Relaxed structures from a DFT study of interstitial H in amorphous In-Ga-Zn oxide (In:Ga:Zn = 1:3:2)

They can include metastable forms and reference structures, such as a clean host or a free molecule. Learned potentials proposed many of the starting structures, and made any amorphous part.

A periodic cell (Ga36HIn12O96Zn24, charge +1), relaxed in r2SCAN:
169
Lattice="12.808 0 0 0 12.808 0 0 0 12.808" pbc="T T T"
O 0.505 2.816 0.183
O 1.561 9.724 0.187
Ga 1.865 7.912 0.263
Ga 4.857 4.768 0.352
O 10.526 1.632 0.549
O 7.832 12.586 0.533
O 9.946 4.542 0.803
O 10.377 7.803 0.764
O 4.772 9.525 0.773
Ga 8.08 10.842 0.844
In 1.67 1.008 0.883
O 7.877 2.322 0.872
O 5.133 0.349 1.134
O 5.12 6.436 1.186
O 12.108 10.674 1.437
O 2.672 11.989 1.414
In 10.917 12.459 1.518
Ga 6.839 0.93 1.554
O 5.467 3.531 1.582
O 7.95 7.116 1.638
Ga 10.003 2.938 1.772
Zn 9.622 6.158 1.811
Ga 0.481 3.584 1.937
O 2.381 7.696 2.025
O 2.131 2.668 2.141
O 9.497 10.882 2.058
O 0.141 0.296 2.235
Zn 0.986 11.246 2.228
In 10.889 9.2 2.259
O 7.041 10.357 2.294
Ga 6.433 6.711 2.51
Ga 4.107 12.422 2.498
O 0.728 5.233 2.638
Ga 5.359 9.605 2.581
O 11.685 3.064 2.794
In 3.956 3.05 2.97
Zn 7.013 3.484 2.995
Zn 2.481 5.992 3.067
O 12.336 8.029 3.137
O 10.239 0.681 3.223
O 8.911 3.01 3.318
Ga 1.321 8.438 3.336
O 6.971 0.899 3.38
O 5.741 8.072 3.497
O 4.497 10.943 3.481
O 3.819 0.989 3.712
O 3.941 5.012 3.711
O 10.065 5.884 3.665
Ga 8.325 10.489 3.684
O 6.934 5.437 3.803
O 1.403 10.185 3.774
O 9.606 9.141 3.898
In 12.186 1.14 4.027
Ga 8.676 1.088 4.107
In 12.262 6.181 4.093
O 5.592 3.056 4.418
Zn 10.573 3.767 4.493
O 1.609 7.118 4.617
Ga 8.542 5.748 4.785
O 1.119 1.956 4.916
O 8.713 11.972 4.897
O 12.113 11.985 4.934
Zn 5.543 1.184 5.013
Ga 5.219 4.831 5.104
Ga 2.613 1.03 5.227
O 7.289 9.876 5.211
Ga 0.799 11.036 5.319
Zn 6.076 8.372 5.546
O 4.166 8.855 5.543
O 2.332 12.04 5.52
O 12.034 4.791 5.555
Ga 9.569 8.589 5.591
O 11.279 2.208 5.655
In 4.076 10.854 5.678
O 9.216 4.427 5.843
O 8.388 1.585 5.91
O 8.316 7.267 5.881
O 11.208 7.567 5.907
Zn 10.514 11.668 5.89
O 5.683 12.266 5.932
Zn 0.316 3.288 6.119
Ga 7.315 11.482 6.144
In 2.934 7.312 6.256
O 3.94 1.433 6.426
O 6.564 4.718 6.406
O 4.233 5.703 6.464
Zn 7.755 3.288 6.637
H 10.771 6.979 6.636
O 0.567 9.911 6.725
O 9.942 9.989 6.712
Ga 10.02 1.644 6.845
Ga 12.588 8.293 6.962
O 1.817 3.744 7.266
Zn 10.553 4.687 7.284
O 1.036 7.037 7.368
O 10.532 0.04 7.534
O 6.374 7.904 7.49
Ga 4.032 0.237 7.836
O 9.986 6.485 7.882
Ga 8.058 7.098 7.864
O 3.755 11.231 7.854
O 7.663 11.309 7.95
O 9.617 2.945 8.089
In 5.477 5.009 8.149
Zn 0.925 5.25 8.09
O 3.369 8.108 8.141
O 12.113 4.16 8.278
Ga 9.116 10.257 8.337
O 11.879 8.715 8.612
Ga 2.455 2.802 8.652
O 6.881 3.082 8.68
O 2.568 0.961 8.761
Ga 5.053 7.968 8.762
Zn 0.252 10.317 8.797
O 5.363 0.585 9.048
O 7.385 5.829 9.022
O 8.863 8.544 9.021
O 4.144 3.505 9.104
Ga 10.534 7.628 9.237
Zn 1.791 7.795 9.232
Ga 11.119 12.727 9.286
O 0.033 12.09 9.396
Ga 8.488 2.597 9.474
Ga 3.46 10.338 9.47
Zn 7.02 12.391 9.474
Ga 5.478 2.33 9.617
O 10.046 11.165 9.653
Ga 12.132 3.161 9.776
O 4.961 6.348 9.753
O 1.777 9.634 9.753
O 1.563 5.967 9.898
O 5.01 9.419 9.876
O 8.467 0.825 10.015
O 1.181 2.846 10.105
O 11.33 1.535 10.234
In 1.67 0.19 10.475
Zn 3.337 5.899 10.787
Ga 6.899 6.178 10.783
O 11.15 6.875 10.752
Zn 0.028 5.729 11.045
O 3.329 11.568 11.003
Zn 6.419 9.801 11.148
O 8.805 3.266 11.169
O 11.547 4.267 11.16
O 6.362 11.672 11.169
O 5.863 1.98 11.366
Ga 10.026 10.585 11.407
O 8.651 6.179 11.54
O 11.574 9.623 11.56
O 6.468 7.869 11.723
In 4.83 0.208 11.762
Zn 2.151 3.189 11.821
O 6.116 4.849 11.803
Ga 9.827 4.754 11.752
O 2.913 1.324 11.929
In 8.947 1.02 12.042
O 3.31 7.552 11.959
Zn 12.022 1.604 12.115
Ga 11.601 7.908 12.206
O 8.482 9.78 12.165
O 0.44 12.756 12.189
Zn 7.046 3.275 12.261
O 3.254 4.646 12.295
O 10.32 12.154 12.25
Zn 0.089 10.816 12.361
O 0.364 7.023 12.525
Zn 8.397 7.765 12.687
Ga 4.91 7.842 12.782
Zn 3.226 10.599 12.783

A periodic cell (Ga36HIn12O96Zn24, charge +1), relaxed in HSE06:
169
Lattice="12.808 0 0 0 12.808 0 0 0 12.808" pbc="T T T"
O 0.501 2.802 0.191
O 1.563 9.72 0.184
Ga 1.859 7.911 0.267
Ga 4.863 4.771 0.356
O 7.811 12.554 0.537
O 10.517 1.628 0.561
O 7.841 2.283 0.821
O 9.947 4.54 0.807
O 10.379 7.814 0.781
O 4.78 9.52 0.776
In 1.654 0.998 0.881
Ga 8.095 10.826 0.863
O 5.125 0.336 1.126
O 5.132 6.433 1.194
O 2.66 11.992 1.414
Ga 6.829 0.91 1.547
O 12.103 10.67 1.454
In 10.918 12.453 1.534
O 5.46 3.532 1.583
O 7.948 7.115 1.642
Ga 10.04 2.947 1.779
Zn 9.619 6.158 1.816
Ga 0.493 3.57 1.94
O 2.364 7.688 2.026
O 2.139 2.654 2.129
O 9.508 10.876 2.069
O 0.132 0.295 2.235
Zn 0.983 11.247 2.236
In 10.9 9.196 2.272
O 7.059 10.343 2.312
Ga 6.439 6.711 2.522
Ga 4.099 12.415 2.489
O 0.726 5.218 2.641
Ga 5.369 9.606 2.58
O 11.699 3.057 2.797
In 3.958 3.04 2.956
Zn 7.006 3.477 3.007
Zn 2.475 5.987 3.077
O 12.333 8.009 3.144
O 10.248 0.669 3.234
O 8.915 3 3.291
Ga 1.313 8.426 3.338
O 6.981 0.911 3.368
O 5.745 8.076 3.495
O 4.496 10.941 3.467
O 3.813 0.983 3.696
O 3.925 4.984 3.714
O 10.064 5.865 3.669
Ga 8.344 10.486 3.692
O 6.943 5.436 3.808
O 1.376 10.17 3.772
O 9.632 9.152 3.91
In 12.185 1.134 4.029
Ga 8.681 1.093 4.099
In 12.259 6.165 4.076
O 5.575 3.044 4.408
Zn 10.568 3.765 4.509
O 1.623 7.119 4.617
Ga 8.546 5.745 4.793
O 1.12 1.94 4.904
O 8.711 11.97 4.894
O 12.122 11.993 4.943
Zn 5.535 1.165 4.997
Ga 5.196 4.806 5.107
Ga 2.609 1.011 5.205
O 7.347 9.848 5.237
Ga 0.796 11.029 5.314
O 12.04 4.795 5.54
O 4.172 8.875 5.548
O 2.333 12.023 5.5
O 11.288 2.208 5.649
Zn 6.077 8.383 5.552
Ga 9.543 8.607 5.602
In 4.078 10.864 5.675
O 8.41 1.594 5.898
O 9.209 4.426 5.856
O 8.325 7.257 5.89
O 11.192 7.579 5.916
Zn 10.519 11.673 5.892
O 5.699 12.232 5.895
Zn 0.332 3.295 6.094
Ga 7.329 11.469 6.146
In 2.942 7.328 6.247
O 3.929 1.397 6.406
O 6.523 4.675 6.413
O 4.233 5.724 6.449
H 10.764 6.988 6.623
Zn 7.76 3.285 6.677
O 0.549 9.909 6.715
O 9.95 9.996 6.72
Ga 10.031 1.651 6.838
Ga 12.579 8.29 6.959
O 1.806 3.744 7.272
Zn 10.539 4.694 7.309
O 1.041 7.049 7.349
O 10.547 0.054 7.535
O 6.375 7.905 7.496
Ga 4.01 0.244 7.84
O 3.742 11.243 7.85
O 9.968 6.492 7.901
Ga 8.06 7.111 7.879
O 7.684 11.322 7.948
O 9.629 2.93 8.097
In 5.458 5.034 8.138
Zn 0.923 5.263 8.087
O 3.377 8.114 8.122
O 12.107 4.187 8.296
Ga 9.135 10.277 8.343
O 11.887 8.714 8.611
Ga 2.454 2.819 8.661
O 6.92 3.077 8.686
O 2.577 0.981 8.792
Ga 5.05 7.968 8.76
Zn 0.273 10.324 8.77
O 5.388 0.599 8.98
O 7.359 5.849 9.026
O 8.873 8.565 9.016
O 4.163 3.504 9.055
Ga 10.535 7.643 9.234
Zn 1.796 7.805 9.205
Ga 11.15 12.737 9.277
O 0.057 12.097 9.385
Ga 8.512 2.58 9.49
Ga 3.467 10.346 9.464
Zn 7.018 12.403 9.473
Ga 5.489 2.329 9.568
O 4.937 6.35 9.739
O 1.79 9.644 9.736
O 10.062 11.184 9.662
Ga 12.146 3.183 9.787
O 1.556 5.99 9.898
O 5.008 9.422 9.863
O 8.463 0.827 10.061
O 1.194 2.895 10.107
O 11.364 1.542 10.223
In 1.68 0.173 10.484
Zn 3.324 5.907 10.798
Ga 6.903 6.177 10.792
O 11.143 6.905 10.755
Zn 0.015 5.76 11.039
O 3.333 11.574 11.001
Zn 6.404 9.809 11.146
O 8.806 3.273 11.171
O 11.541 4.287 11.159
O 6.327 11.683 11.153
O 5.812 1.986 11.326
Ga 10.021 10.603 11.414
O 8.652 6.177 11.546
O 11.556 9.633 11.579
O 6.46 7.868 11.723
In 4.821 0.218 11.766
Zn 2.155 3.178 11.838
Ga 9.822 4.748 11.761
O 6.119 4.861 11.812
O 2.896 1.307 11.939
O 3.312 7.547 11.982
In 8.929 1.008 12.08
Zn 12.011 1.586 12.12
Zn 7.022 3.254 12.216
Ga 11.589 7.92 12.214
O 8.481 9.787 12.171
O 0.44 12.748 12.183
O 3.267 4.639 12.296
O 10.308 12.156 12.281
Zn 0.084 10.808 12.377
O 0.352 7.041 12.53
Zn 8.391 7.764 12.691
Ga 4.913 7.836 12.795
Zn 3.224 10.595 12.786

A periodic cell (Ga36HIn12O96Zn24, charge +1), relaxed in r2SCAN:
169
Lattice="12.808 0 0 0 12.808 0 0 0 12.808" pbc="T T T"
O 0.49 2.811 0.167
O 1.538 9.728 0.226
Ga 1.841 7.91 0.28
Ga 4.834 4.755 0.351
O 10.511 1.602 0.535
O 7.833 12.571 0.563
O 9.956 4.536 0.79
O 10.326 7.812 0.771
O 4.752 9.521 0.79
In 1.657 0.997 0.856
O 7.883 2.313 0.868
Ga 8.073 10.821 0.872
O 5.117 0.357 1.126
O 5.094 6.417 1.195
O 12.072 10.674 1.428
O 2.663 11.988 1.402
Ga 6.823 0.928 1.547
In 10.888 12.441 1.517
O 5.462 3.526 1.588
O 7.93 7.073 1.638
Ga 9.956 2.916 1.729
Zn 9.62 6.151 1.806
Ga 0.469 3.577 1.924
O 2.424 7.693 2.023
O 2.109 2.636 2.148
O 9.478 10.872 2.098
O 0.135 0.279 2.218
Zn 0.976 11.214 2.194
In 10.864 9.196 2.287
O 7.036 10.3 2.299
Ga 6.414 6.696 2.513
Ga 4.096 12.419 2.489
Ga 5.342 9.59 2.603
O 0.733 5.192 2.688
O 11.668 3.018 2.777
O 12.391 7.968 2.895
In 3.948 3.033 2.961
Zn 7.005 3.473 3.015
Zn 2.48 5.997 3.055
O 10.246 0.654 3.262
O 8.904 2.985 3.305
Ga 1.322 8.433 3.306
O 6.951 0.892 3.373
O 5.71 8.043 3.505
O 4.484 10.948 3.48
O 3.81 0.984 3.714
O 10.05 5.857 3.667
Ga 8.287 10.416 3.733
O 3.88 4.964 3.758
O 6.913 5.429 3.821
O 1.343 10.174 3.768
O 9.582 9.094 3.939
In 12.203 1.128 3.989
Ga 8.652 1.041 4.097
In 12.251 6.265 4.111
O 5.586 3.06 4.424
Zn 10.551 3.843 4.368
O 1.601 7.125 4.607
Ga 8.52 5.761 4.816
O 1.108 1.968 4.941
O 8.701 11.946 4.916
Zn 5.534 1.213 5.041
O 12.133 12.021 4.988
Ga 5.227 4.847 5.101
Ga 2.606 0.994 5.215
O 7.096 9.954 5.157
Ga 0.791 11.001 5.343
O 12.134 4.649 5.405
O 4.146 8.86 5.529
O 2.325 12.019 5.502
O 11.452 7.617 5.647
Zn 6.063 8.351 5.558
Ga 9.803 8.41 5.608
O 11.114 2.113 5.683
In 4.094 10.855 5.678
Zn 0.899 3.689 5.771
O 9.264 4.42 5.82
O 8.292 1.569 5.894
O 8.348 7.282 5.886
Zn 10.512 11.585 5.86
O 5.647 12.324 5.989
Ga 7.274 11.498 6.146
H 11.749 2.616 6.215
In 2.92 7.345 6.272
O 3.884 1.468 6.438
O 6.574 4.735 6.411
O 4.264 5.761 6.452
Zn 7.779 3.329 6.654
O 0.584 9.869 6.745
O 9.934 9.917 6.689
Ga 9.818 1.52 6.933
Ga 12.567 8.219 6.929
O 1.974 3.904 7.285
Zn 10.553 4.797 7.265
O 1.066 7.011 7.384
O 6.373 7.905 7.49
O 10.506 12.783 7.534
Ga 4.018 0.245 7.833
O 3.735 11.24 7.848
Ga 8.055 7.099 7.89
O 7.673 11.318 7.937
O 9.875 6.441 7.998
O 9.561 2.923 8.075
O 12.092 4.125 8.201
In 5.456 5.015 8.152
Zn 0.879 5.255 8.17
O 3.363 8.199 8.153
Ga 9.116 10.234 8.309
Ga 2.467 2.814 8.64
O 11.88 8.652 8.595
O 6.86 3.084 8.686
O 2.538 0.973 8.752
Ga 5.05 7.967 8.764
Zn 0.246 10.273 8.754
O 7.311 5.839 9.04
O 5.336 0.583 9.066
O 4.146 3.504 9.123
O 8.844 8.563 9.063
Ga 10.513 7.611 9.249
Zn 1.772 7.806 9.231
Ga 11.124 12.688 9.29
Ga 3.452 10.292 9.436
O 0.032 12.051 9.373
Ga 8.456 2.609 9.494
Zn 7.002 12.374 9.465
Ga 5.471 2.33 9.636
O 10.032 11.148 9.647
Ga 12.112 3.161 9.731
O 4.895 6.356 9.748
O 1.756 9.642 9.784
O 1.528 5.992 9.933
O 5.031 9.429 9.868
O 8.447 0.826 10.003
O 1.171 2.934 10.051
O 11.341 1.52 10.2
In 1.674 0.124 10.455
Zn 3.303 5.908 10.807
Ga 6.866 6.178 10.801
O 11.118 6.864 10.788
O 3.332 11.544 10.996
O 11.526 4.253 11.123
Zn 12.806 5.728 11.075
O 8.798 3.265 11.179
Zn 6.423 9.798 11.156
O 6.371 11.676 11.176
O 5.868 1.969 11.382
Ga 9.998 10.557 11.396
O 8.616 6.168 11.552
O 11.553 9.605 11.557
In 4.819 0.195 11.747
Ga 9.819 4.768 11.734
O 6.439 7.858 11.742
Zn 2.129 3.182 11.784
O 6.084 4.833 11.798
O 2.889 1.316 11.893
In 8.921 0.981 12.03
O 3.285 7.562 11.97
Zn 12.006 1.595 12.092
Ga 11.575 7.903 12.237
O 8.454 9.773 12.175
O 10.296 12.129 12.241
O 0.425 12.743 12.166
Zn 7.044 3.281 12.269
O 3.225 4.636 12.306
Zn 0.061 10.802 12.354
O 0.341 7.017 12.553
Zn 8.374 7.757 12.697
Ga 4.882 7.838 12.804
Zn 3.213 10.582 12.774

A periodic cell (Ga36HIn12O96Zn24, charge +1), relaxed in HSE06:
169
Lattice="12.808 0 0 0 12.808 0 0 0 12.808" pbc="T T T"
Ga 4.885 7.832 0.006
O 0.485 2.799 0.172
O 1.54 9.728 0.225
Ga 1.835 7.913 0.287
Ga 4.839 4.76 0.352
O 10.504 1.591 0.546
O 7.81 12.532 0.571
O 7.847 2.269 0.822
O 9.96 4.53 0.798
O 10.329 7.817 0.79
O 4.758 9.515 0.791
In 1.641 0.989 0.855
Ga 8.093 10.799 0.892
O 5.11 0.347 1.116
O 5.104 6.415 1.202
O 12.067 10.667 1.446
O 2.653 11.993 1.401
Ga 6.815 0.903 1.545
In 10.89 12.431 1.536
O 5.455 3.532 1.588
O 7.929 7.056 1.644
Ga 10 2.919 1.737
Zn 9.621 6.145 1.822
Ga 0.478 3.572 1.924
O 2.401 7.689 2.028
O 2.116 2.629 2.129
O 9.489 10.863 2.115
O 0.127 0.276 2.217
Zn 0.975 11.213 2.2
In 10.871 9.19 2.3
O 7.056 10.272 2.312
Ga 6.418 6.693 2.526
Ga 4.089 12.411 2.476
Ga 5.352 9.589 2.6
O 0.723 5.187 2.683
O 11.681 3.008 2.773
In 3.947 3.025 2.945
O 12.374 7.954 2.928
Zn 6.999 3.466 3.021
Zn 2.465 5.991 3.062
O 10.255 0.648 3.271
O 8.907 2.979 3.278
Ga 1.306 8.421 3.312
O 6.964 0.904 3.366
O 5.708 8.043 3.501
O 4.492 10.949 3.464
O 3.808 0.978 3.693
O 10.042 5.838 3.687
Ga 8.298 10.403 3.746
O 3.854 4.934 3.763
O 6.911 5.429 3.838
O 1.318 10.16 3.766
In 12.207 1.127 3.988
O 9.6 9.092 3.951
Ga 8.66 1.041 4.097
In 12.254 6.25 4.128
O 5.57 3.05 4.41
Zn 10.532 3.85 4.372
O 1.604 7.125 4.612
Ga 8.516 5.754 4.84
O 1.122 1.951 4.91
O 8.702 11.942 4.912
Zn 5.523 1.198 5.021
O 12.142 12.033 4.992
Ga 5.205 4.83 5.097
Ga 2.607 0.972 5.189
O 7.123 9.942 5.173
Ga 0.787 10.999 5.335
O 12.157 4.615 5.374
O 4.143 8.882 5.524
O 2.33 12.001 5.479
Zn 6.053 8.364 5.562
Ga 9.809 8.406 5.617
O 11.129 2.129 5.671
O 11.448 7.596 5.666
In 4.1 10.867 5.672
Zn 0.93 3.665 5.752
O 9.245 4.41 5.85
O 8.322 1.573 5.892
O 8.363 7.274 5.904
Zn 10.515 11.59 5.86
O 5.659 12.303 5.957
H 11.707 2.744 6.142
Ga 7.284 11.492 6.145
In 2.925 7.368 6.262
O 3.872 1.437 6.418
O 6.523 4.689 6.421
O 4.261 5.792 6.428
Zn 7.756 3.309 6.692
O 0.566 9.874 6.732
O 9.947 9.918 6.69
Ga 9.85 1.537 6.923
Ga 12.569 8.22 6.927
O 1.965 3.899 7.288
Zn 10.491 4.778 7.342
O 1.079 7.027 7.37
O 6.366 7.907 7.494
O 10.519 12.797 7.533
Ga 4 0.252 7.833
O 3.726 11.252 7.84
Ga 8.046 7.121 7.909
O 7.696 11.331 7.931
O 9.846 6.443 8.037
O 9.603 2.901 8.105
In 5.424 5.053 8.137
O 3.369 8.226 8.131
O 12.086 4.164 8.222
Zn 0.885 5.268 8.161
Ga 9.139 10.255 8.307
Ga 2.473 2.83 8.648
O 11.884 8.652 8.589
O 6.921 3.064 8.681
Zn 0.262 10.281 8.735
O 2.554 0.992 8.784
Ga 5.041 7.972 8.764
O 5.368 0.595 8.994
O 7.272 5.866 9.046
O 4.177 3.5 9.064
O 8.854 8.587 9.056
Zn 1.781 7.82 9.207
Ga 10.512 7.629 9.25
Ga 11.154 12.701 9.277
Ga 3.457 10.3 9.424
O 0.056 12.062 9.36
Ga 8.493 2.582 9.515
Zn 7.005 12.383 9.462
Ga 5.496 2.326 9.577
Ga 12.128 3.183 9.737
O 4.852 6.361 9.724
O 10.054 11.165 9.651
O 1.767 9.654 9.769
O 1.518 6.019 9.929
O 5.025 9.432 9.863
O 1.188 2.98 10.049
O 8.454 0.817 10.054
O 11.38 1.528 10.189
In 1.683 0.11 10.463
Zn 3.284 5.917 10.82
Ga 6.882 6.175 10.816
O 11.114 6.898 10.79
O 3.336 11.553 10.992
O 11.522 4.274 11.119
Zn 12.793 5.763 11.068
O 8.798 3.27 11.184
Zn 6.411 9.806 11.155
O 6.339 11.686 11.159
O 5.822 1.974 11.334
Ga 9.994 10.572 11.4
O 8.626 6.164 11.558
O 11.536 9.615 11.576
In 4.811 0.208 11.746
Ga 9.817 4.756 11.747
O 6.432 7.853 11.742
Zn 2.132 3.171 11.801
O 6.089 4.844 11.806
O 2.874 1.301 11.903
O 3.285 7.558 11.995
In 8.902 0.963 12.075
Zn 11.998 1.577 12.096
Zn 7.019 3.256 12.227
Ga 11.564 7.914 12.247
O 8.456 9.775 12.181
O 0.426 12.736 12.16
O 3.238 4.628 12.303
O 10.281 12.124 12.276
Zn 0.054 10.795 12.371
O 0.33 7.036 12.56
Zn 8.373 7.751 12.707
Zn 3.211 10.579 12.772

A periodic cell (Ga36HIn12O96Zn24, charge +1), relaxed in r2SCAN:
169
Lattice="12.808 0 0 0 12.808 0 0 0 12.808" pbc="T T T"
Ga 4.9 7.846 0
O 0.471 2.772 0.18
Ga 1.859 7.905 0.304
O 1.559 9.72 0.253
Ga 4.853 4.756 0.368
O 10.496 1.607 0.557
O 7.864 12.569 0.58
O 7.86 2.304 0.811
O 9.925 4.544 0.806
O 10.333 7.817 0.775
O 4.759 9.52 0.805
In 1.671 0.984 0.891
Ga 8.067 10.816 0.878
O 5.138 0.34 1.122
O 5.109 6.425 1.195
O 12.07 10.657 1.448
O 2.67 11.979 1.43
Ga 6.839 0.932 1.549
In 10.865 12.419 1.526
O 5.471 3.531 1.606
O 7.937 7.104 1.647
Ga 9.985 2.933 1.753
Zn 9.619 6.163 1.818
Ga 0.466 3.558 1.944
O 2.42 7.662 2.046
O 2.153 2.681 2.082
O 9.476 10.846 2.097
O 0.116 0.275 2.221
Zn 0.966 11.221 2.22
In 10.862 9.182 2.313
O 7.03 10.319 2.311
Ga 6.422 6.697 2.517
Ga 4.12 12.413 2.49
Ga 5.35 9.586 2.616
O 11.661 3.037 2.789
O 0.714 5.149 2.78
O 12.391 7.948 2.9
In 3.951 3.046 2.975
Zn 7 3.499 3.032
Zn 2.448 5.978 3.115
O 10.209 0.637 3.234
O 8.889 2.986 3.289
Ga 1.315 8.425 3.313
O 6.949 0.908 3.379
O 5.728 8.044 3.517
O 4.491 10.944 3.492
O 3.838 0.983 3.707
O 10.069 5.872 3.668
Ga 8.285 10.435 3.743
O 3.91 4.993 3.754
O 6.933 5.435 3.81
O 1.354 10.165 3.777
O 9.559 9.093 3.948
In 12.144 1.078 4.016
Ga 8.654 1.068 4.112
In 12.226 6.266 4.152
O 5.574 3.065 4.449
Zn 10.543 3.762 4.453
O 1.598 7.141 4.636
O 1.161 1.928 4.756
Ga 8.53 5.787 4.782
O 8.691 11.96 4.923
Zn 5.54 1.21 5.021
O 12.112 11.963 4.983
Ga 2.621 0.985 5.196
Ga 5.165 4.825 5.151
O 7.087 9.978 5.168
Ga 0.796 10.995 5.349
O 4.181 8.851 5.536
O 2.335 12.013 5.505
O 11.282 2.214 5.605
O 12.039 4.805 5.617
O 11.46 7.683 5.647
Zn 6.104 8.351 5.556
Ga 9.799 8.445 5.624
Zn 0.453 3.374 5.714
In 4.105 10.848 5.673
O 9.203 4.433 5.802
O 8.38 1.606 5.903
O 8.359 7.292 5.893
Zn 10.488 11.639 5.909
O 5.639 12.347 6.003
Ga 7.274 11.524 6.156
In 2.938 7.372 6.275
O 6.534 4.75 6.418
O 3.851 1.483 6.454
O 4.133 5.664 6.522
Zn 7.756 3.324 6.637
O 9.927 9.946 6.707
Ga 10.027 1.678 6.821
O 0.631 9.877 6.767
Ga 12.577 8.248 6.937
Zn 10.569 4.861 7.164
O 1.558 3.633 7.326
O 1.088 7.054 7.406
O 10.528 0.07 7.525
O 6.366 7.859 7.482
Ga 4.039 0.226 7.81
H 12.643 3.636 7.816
O 3.762 11.222 7.839
Ga 8.068 7.085 7.888
O 7.655 11.315 7.946
O 9.9 6.445 8.004
O 9.621 2.99 8.053
Zn 1.128 5.309 8.132
In 5.463 5.022 8.174
O 3.378 8.219 8.169
Ga 9.098 10.239 8.32
O 12.069 4.172 8.405
Ga 2.434 2.727 8.644
O 11.887 8.683 8.598
O 6.871 3.096 8.669
O 2.558 0.905 8.784
Ga 5.065 7.969 8.774
Zn 0.249 10.308 8.756
O 5.363 0.583 9.024
O 4.104 3.477 9.047
O 7.325 5.841 9.055
O 8.841 8.56 9.058
Ga 10.521 7.636 9.245
Zn 1.788 7.854 9.256
Ga 11.106 12.718 9.274
Ga 8.501 2.628 9.445
Ga 3.479 10.296 9.436
O 0.016 12.077 9.39
Zn 7.028 12.402 9.465
Ga 5.464 2.327 9.585
O 10.021 11.17 9.64
O 4.9 6.357 9.755
O 1.767 9.685 9.795
O 1.57 6.008 9.924
O 5.059 9.435 9.87
O 8.461 0.857 10.003
Ga 12.14 3.133 9.969
O 1.188 2.896 10.111
O 11.32 1.509 10.278
In 1.689 0.075 10.486
Zn 3.33 5.909 10.838
Ga 6.89 6.194 10.814
O 11.145 6.901 10.775
O 3.365 11.531 11.011
O 8.806 3.299 11.142
Zn 0.02 5.791 11.055
O 11.54 4.331 11.199
Zn 6.447 9.82 11.153
O 6.393 11.701 11.175
O 5.817 2.001 11.343
Ga 10.008 10.585 11.393
O 8.636 6.203 11.556
O 11.552 9.618 11.556
O 6.451 7.874 11.743
In 4.831 0.205 11.752
Zn 2.155 3.155 11.85
Ga 9.8 4.781 11.762
O 6.094 4.854 11.804
O 2.892 1.289 11.918
In 8.921 1.006 12.035
O 3.296 7.567 11.979
Zn 12.011 1.45 12.175
Zn 7.037 3.275 12.213
Ga 11.578 7.919 12.244
O 8.463 9.791 12.168
O 10.323 12.155 12.234
O 0.459 12.691 12.199
O 3.245 4.629 12.315
Zn 0.07 10.766 12.387
O 0.353 7.039 12.551
Zn 8.385 7.782 12.709
Zn 3.226 10.585 12.794
